Relaxed crystal structures

Gd2PtAl6Si4 (R-3m), relaxed in PBE:
{"group": "R-3m", "cell": {"a": 4.175, "c": 51.171}, "sites": [["Gd", "6c", 0, 0, 0.4338], ["Pt", "3a", 0, 0, 0], ["Al", "6c", 0, 0, 0.0499], ["Al", "6c", 0, 0, 0.185], ["Al", "6c", 0, 0, 0.318], ["Si", "6c", 0, 0, 0.1352], ["Si", "6c", 0, 0, 0.2663]]}

Y3NiAl3Si2 (P-62m), relaxed in PBE:
{"group": "P-62m", "cell": {"a": 6.863, "c": 4.179}, "sites": [["Y", "3g", 0.5923, 0, 0.5], ["Al", "3f", 0.2329, 0, 0], ["Si", "2c", "1/3", "2/3", 0], ["Ni", "1b", 0, 0, 0.5]]}

Y3IrAl3Si2 (P-62m), relaxed in PBE:
{"group": "P-62m", "cell": {"a": 6.916, "c": 4.222}, "sites": [["Y", "3g", 0.583, 0, 0.5], ["Al", "3f", 0.2321, 0, 0], ["Si", "2c", "1/3", "2/3", 0], ["Ir", "1b", 0, 0, 0.5]]}

Lu3IrAl3Si2 (P-62m), relaxed in PBE:
{"group": "P-62m", "cell": {"a": 6.779, "c": 4.168}, "sites": [["Lu", "3g", 0.5819, 0, 0.5], ["Al", "3f", 0.2358, 0, 0], ["Si", "2c", "1/3", "2/3", 0], ["Ir", "1b", 0, 0, 0.5]]}

Sc3IrAl3Si2 (P-62m), relaxed in PBE:
{"group": "P-62m", "cell": {"a": 6.632, "c": 4.068}, "sites": [["Sc", "3g", 0.5821, 0, 0.5], ["Al", "3f", 0.2403, 0, 0], ["Si", "2c", "1/3", "2/3", 0], ["Ir", "1b", 0, 0, 0.5]]}
